Relaxed crystal structures

CuSiF6·4H2O (P21/c), relaxed in r2SCAN+U+rVV10:
{"group": "P2_1/c", "cell": {"a": 5.165, "b": 9.455, "c": 7.144, "beta": 106.01}, "sites": [["Cu", "2a", 0, 0, 0], ["H", "4e", 0.2477, 0.1223, 0.7836], ["H", "4e", 0.2183, 0.6432, 0.2846], ["H", "4e", 0.2169, 0.7329, 0.466], ["H", "4e", 0.2441, 0.2227, 0.956], ["Si", "2d", 0.5, 0, 0.5], ["O", "4e", 0.1102, 0.6644, 0.374], ["O", "4e", 0.259, 0.1234, 0.9224], ["F", "4e", 0.2469, 0.1024, 0.5375], ["F", "4e", 0.2959, 0.5609, 0.7914], ["F", "4e", 0.4031, 0.6368, 0.1219]]}

Cu2OF2 (Fddd), relaxed in r2SCAN+U+rVV10:
{"group": "Fddd", "origin": 2, "cell": {"a": 5.73, "b": 9.674, "c": 10.084}, "sites": [["Cu", "16c", 0, 0, 0], ["O", "8a", 0.125, 0.125, 0.125], ["F", "16g", 0.125, 0.125, 0.8669]]}

Cu2OF2 (C2/c), relaxed in r2SCAN+U+rVV10:
{"group": "C2/c", "cell": {"a": 9.954, "b": 4.567, "c": 5.237, "beta": 112.71}, "sites": [["Cu", "8f", 0.1006, 0.2295, 0.0599], ["O", "4e", 0, 0.022, 0.25], ["F", "8f", 0.1764, 0.4696, 0.8367]]}

CuF3 (R-3c), relaxed in r2SCAN+U+rVV10:
{"group": "R-3c", "cell": {"a": 4.753, "c": 13.023}, "sites": [["Cu", "6b", 0, 0, 0], ["F", "18e", 0.6433, 0, 0.25]]}

CsAgCuF5 (C2/c), relaxed in r2SCAN+U+rVV10:
{"group": "C2/c", "cell": {"a": 8.714, "b": 10.807, "c": 7.142, "beta": 130.15}, "sites": [["Cu", "4a", 0, 0, 0], ["Ag", "4d", 0.25, 0.25, 0.5], ["Cs", "4e", 0, 0.6433, 0.25], ["F", "4e", 0, 0.9359, 0.25], ["F", "8f", 0.117, 0.1788, 0.1602], ["F", "8f", 0.7369, 0.0786, 0.8405]]}

CuFe2O2F4 (P42/mnm), relaxed in r2SCAN+U+rVV10:
{"group": "P4_2/mnm", "cell": {"a": 4.54, "c": 9.49}, "sites": [["Cu", "2a", 0, 0, 0], ["Fe", "4e", 0, 0, 0.3528], ["O", "4f", 0.2968, 0.2968, 0], ["F", "8j", 0.3025, 0.3025, 0.3183]]}

K2AgCuF6 (P21/c), relaxed in r2SCAN+U+rVV10:
{"group": "P2_1/n", "cell": {"a": 6.042, "b": 5.918, "c": 8.049, "beta": 90.28}, "sites": [["Ag", "2a", 0, 0, 0], ["Cu", "2d", 0, 0, 0.5], ["K", "4e", 0.9993, 0.4865, 0.2511], ["F", "4e", 0.0563, 0.0116, 0.2625], ["F", "4e", 0.23, 0.2602, 0.9729], ["F", "4e", 0.2985, 0.7372, 0.9682]]}

Cs4Ag2CuCdF12 (Pmmm), relaxed in r2SCAN+U+rVV10:
{"group": "Pmmm", "cell": {"a": 8.672, "b": 8.696, "c": 8.93}, "sites": [["Cs", "8A", 0.2555, 0.2512, 0.257], ["Ag", "1a", 0, 0, 0], ["Ag", "1b", 0.5, 0, 0], ["Ag", "1e", 0, 0.5, 0], ["Ag", "1g", 0, 0.5, 0.5], ["Cu", "1d", 0.5, 0, 0.5], ["Cu", "1h", 0.5, 0.5, 0.5], ["Cd", "1c", 0, 0, 0.5], ["Cd", "1f", 0.5, 0.5, 0], ["F", "2i", 0.2597, 0, 0], ["F", "2j", 0.2673, 0, 0.5], ["F", "2k", 0.2431, 0.5, 0], ["F", "2l", 0.2799, 0.5, 0.5], ["F", "2m", 0, 0.2574, 0], ["F", "2n", 0, 0.2515, 0.5], ["F", "2o", 0.5, 0.2405, 0], ["F", "2p", 0.5, 0.2768, 0.5], ["F", "2q", 0, 0, 0.254], ["F", "2r", 0, 0.5, 0.2682], ["F", "2s", 0.5, 0, 0.2898], ["F", "2t", 0.5, 0.5, 0.2394]]}

Cs4AgCu(HF2)F7 (Pmmm), relaxed in r2SCAN+U+rVV10:
{"group": "Pmmm", "cell": {"a": 8.421, "b": 8.609, "c": 8.657}, "sites": [["Cs", "8A", 0.2504, 0.2524, 0.2492], ["Ag", "1a", 0, 0, 0], ["Ag", "1h", 0.5, 0.5, 0.5], ["Cu", "1b", 0.5, 0, 0], ["Cu", "1f", 0.5, 0.5, 0], ["H", "1c", 0, 0, 0.5], ["H", "1g", 0, 0.5, 0.5], ["F", "2i", 0.2524, 0, 0], ["F", "2k", 0.2789, 0.5, 0], ["F", "2l", 0.1356, 0.5, 0.5], ["F", "2m", 0, 0.2347, 0], ["F", "2o", 0.5, 0.2651, 0], ["F", "2p", 0.5, 0.2618, 0.5], ["F", "2q", 0, 0, 0.3679], ["F", "2s", 0.5, 0, 0.2116], ["F", "2t", 0.5, 0.5, 0.2583]]}

Rb4AgCuAuF11 (P42/mmc), relaxed in r2SCAN+U:
{"group": "P4_2/mmc", "cell": {"a": 8.847, "c": 8.245}, "sites": [["Cu", "2a", 0, 0, 0], ["Au", "2b", 0.5, 0.5, 0], ["Ag", "2d", 0, 0.5, 0.5], ["Rb", "8n", 0.2281, 0.2281, 0.25], ["F", "2e", 0, 0, 0.25], ["F", "4i", 0, 0.5, 0.2559], ["F", "4j", 0.2555, 0, 0], ["F", "4k", 0.2805, 0.5, 0.5], ["F", "4l", 0.2077, 0, 0.5], ["F", "4m", 0.2824, 0.5, 0]]}

CuFe2O2F4 (P42nm), relaxed in r2SCAN+U:
{"group": "P4_2nm", "cell": {"a": 4.66, "c": 9.19}, "sites": [["Fe", "2a", 0, 0, 0], ["Fe", "2a", 0, 0, 0.3532], ["Cu", "2a", 0, 0, 0.6478], ["O", "4c", 0.2938, 0.2938, -0.0052], ["F", "4c", 0.307, 0.307, 0.3266], ["F", "4c", 0.3181, 0.3181, 0.6734]]}

Rb4AgCuTiF12 (I41md), relaxed in r2SCAN+U:
{"group": "I4_1md", "cell": {"a": 8.747, "c": 16.782}, "sites": [["Ag", "4a", 0, 0, -0.0021], ["Cu", "4a", 0, 0, 0.2429], ["Ti", "4a", 0, 0, 0.7524], ["Rb", "16c", 0.2735, 0.2257, 0.1237], ["F", "4a", 0, 0, 0.1261], ["F", "4a", 0, 0, 0.356], ["F", "4a", 0, 0, 0.6429], ["F", "4a", 0, 0, 0.8667], ["F", "8b", 0, 0.285, 0.004], ["F", "8b", 0, 0.2638, 0.2445], ["F", "8b", 0, 0.2866, 0.4921], ["F", "8b", 0, 0.2124, 0.7556]]}

K4AgCuGeF12 (I41md), relaxed in r2SCAN+U:
{"group": "I4_1md", "cell": {"a": 8.607, "c": 16.244}, "sites": [["K", "16c", 0.2078, 0.2295, 0], ["Ag", "4a", 0, 0, 0.6142], ["Cu", "4a", 0, 0, 0.8688], ["Ge", "4a", 0, 0, 0.4033], ["F", "4a", 0, 0, 0.7492], ["F", "4a", 0, 0, 0.9855], ["F", "8b", 0, 0.1458, 0.4854], ["F", "8b", 0, 0.1506, 0.3281], ["F", "8b", 0, 0.2605, 0.866], ["F", "8b", 0, 0.282, 0.1196], ["F", "8b", 0, 0.2906, 0.6563]]}

K4AgCuSiF12 (I41md), relaxed in r2SCAN+U+rVV10:
{"group": "I4_1md", "cell": {"a": 8.467, "c": 15.921}, "sites": [["K", "16c", 0.2115, 0.2301, 0], ["Ag", "4a", 0, 0, 0.6115], ["Cu", "4a", 0, 0, 0.8699], ["Si", "4a", 0, 0, 0.4009], ["F", "4a", 0, 0, 0.7479], ["F", "4a", 0, 0, 0.9887], ["F", "8b", 0, 0.1403, 0.4793], ["F", "8b", 0, 0.143, 0.3288], ["F", "8b", 0, 0.2571, 0.864], ["F", "8b", 0, 0.2783, 0.1212], ["F", "8b", 0, 0.2995, 0.6535]]}

K4AgCuSiF12 (P2/m), relaxed in r2SCAN+U+rVV10:
{"group": "P2/m", "cell": {"a": 5.682, "b": 8.504, "c": 5.694, "beta": 91.24}, "sites": [["K", "2i", 0, 0.2625, 0], ["K", "2l", 0.5, 0.263, 0.5], ["Ag", "1c", 0, 0, 0.5], ["Cu", "1d", 0.5, 0, 0], ["Si", "1f", 0, 0.5, 0.5], ["F", "2j", 0.5, 0.2192, 0], ["F", "2k", 0, 0.2987, 0.5], ["F", "2m", 0.1959, 0, 0.8156], ["F", "2m", 0.3065, 0, 0.3125], ["F", "2n", 0.206, 0.5, 0.2911], ["F", "2n", 0.2132, 0.5, 0.7096]]}

K4AgCuSiF12 (Immm), relaxed in r2SCAN+U+rVV10:
{"group": "Immm", "cell": {"a": 8.414, "b": 8.161, "c": 8.082}, "sites": [["Ag", "2a", 0, 0, 0], ["Cu", "2c", 0.5, 0.5, 0], ["Si", "2b", 0, 0.5, 0.5], ["K", "8k", 0.25, 0.25, 0.25], ["F", "4i", 0, 0, 0.2624], ["F", "4g", 0, 0.2463, 0], ["F", "4f", 0.2821, 0.5, 0], ["F", "4e", 0.2976, 0, 0], ["F", "4h", 0, 0.2912, 0.5], ["F", "4j", 0.5, 0, 0.2062]]}
